Relaxed surfaces of CdF2 (Fm-3m)

Miller indices refer to the conventional cell with roughly a = 5.4 Å. A slab's termination, or an adsorbate's site, needn't be the most stable one. Unless it was free, the lattice is the bulk crystal's, which may come from another functional.

A (111) slab with NH3 added as an adsorbate (9 Cd, 18 F, 3 H and 1 N atoms), relaxed in r2SCAN with the first 15 atoms held:
31
Lattice="0 6.5996 0 -5.7154 3.2998 0 0 0 22.1577" pbc="T T F"
F -1.905 1.1 5.934
F -3.81 4.4 5.934
F 0 4.4 5.934
Cd 0 0 6.719
Cd -1.905 3.3 6.719
Cd -3.81 6.6 6.719
F -3.81 2.2 7.493
F 0 2.2 7.493
F -1.905 5.5 7.493
F 0 0 9.052
F -1.905 3.3 9.052
F -3.81 6.6 9.052
Cd -3.81 2.2 9.829
Cd 0 2.2 9.829
Cd -1.905 5.5 9.829
F -3.78 4.402 10.632
F 0 4.396 10.571
F -1.935 7.702 10.632
F -5.714 5.538 12.1
F -1.784 5.497 12.192
F -3.928 8.797 12.191
Cd -1.906 1.108 12.949
Cd -3.806 4.407 12.949
Cd -5.714 7.602 12.948
F -2.083 3.199 13.797
F -3.629 6.497 13.795
F -5.714 3.802 14.01
N -5.704 7.933 15.168
H -5.708 8.943 15.278
H -0.815 4.212 15.571
H -4.869 7.519 15.561

A (111) slab with NH3 added as an adsorbate (9 Cd, 18 F, 3 H and 1 N atoms), relaxed in r2SCAN with the first 15 atoms held:
31
Lattice="0 6.5996 0 -5.7154 3.2998 0 0 0 22.1577" pbc="T T F"
F -1.905 1.1 5.934
F -3.81 4.4 5.934
F 0 4.4 5.934
Cd 0 0 6.719
Cd -1.905 3.3 6.719
Cd -3.81 6.6 6.719
F -3.81 2.2 7.493
F 0 2.2 7.493
F -1.905 5.5 7.493
F 0 0 9.052
F -1.905 3.3 9.052
F -3.81 6.6 9.052
Cd -3.81 2.2 9.829
Cd 0 2.2 9.829
Cd -1.905 5.5 9.829
F -1.917 1.107 10.609
F -3.81 4.386 10.609
F -5.703 7.707 10.609
F 0 2.2 12.148
F -1.905 5.5 12.148
F -3.81 2.2 12.199
Cd -1.91 1.103 12.943
Cd -3.81 4.394 12.943
Cd -5.709 7.703 12.943
F -0.038 0.022 13.727
F -1.865 3.323 13.725
F -3.81 6.555 13.727
H -2.975 2.69 15.646
H -4.616 2.676 15.669
H -3.784 7.863 15.67
N -3.786 2.213 16.021

A (111) slab (9 Cd and 18 F atoms), relaxed in r2SCAN with the first 15 atoms held:
27
Lattice="0 6.5996 0 -5.7154 3.2998 0 0 0 22.1577" pbc="T T F"
F -1.905 1.1 5.934
F -3.81 4.4 5.934
F 0 4.4 5.934
Cd 0 0 6.719
Cd -1.905 3.3 6.719
Cd -3.81 6.6 6.719
F -3.81 2.2 7.493
F 0 2.2 7.493
F -1.905 5.5 7.493
F 0 0 9.052
F -1.905 3.3 9.052
F -3.81 6.6 9.052
Cd -3.81 2.2 9.829
Cd 0 2.2 9.829
Cd -1.905 5.5 9.829
F -3.809 4.4 10.608
F 0 4.402 10.607
F -1.907 7.699 10.608
F -3.81 2.2 12.165
F 0 2.2 12.159
F -1.906 5.5 12.165
Cd -3.811 4.399 12.94
Cd 0 4.397 12.94
Cd -1.905 7.698 12.94
F 0 0.002 13.723
F -1.903 3.298 13.724
F -3.812 6.598 13.724
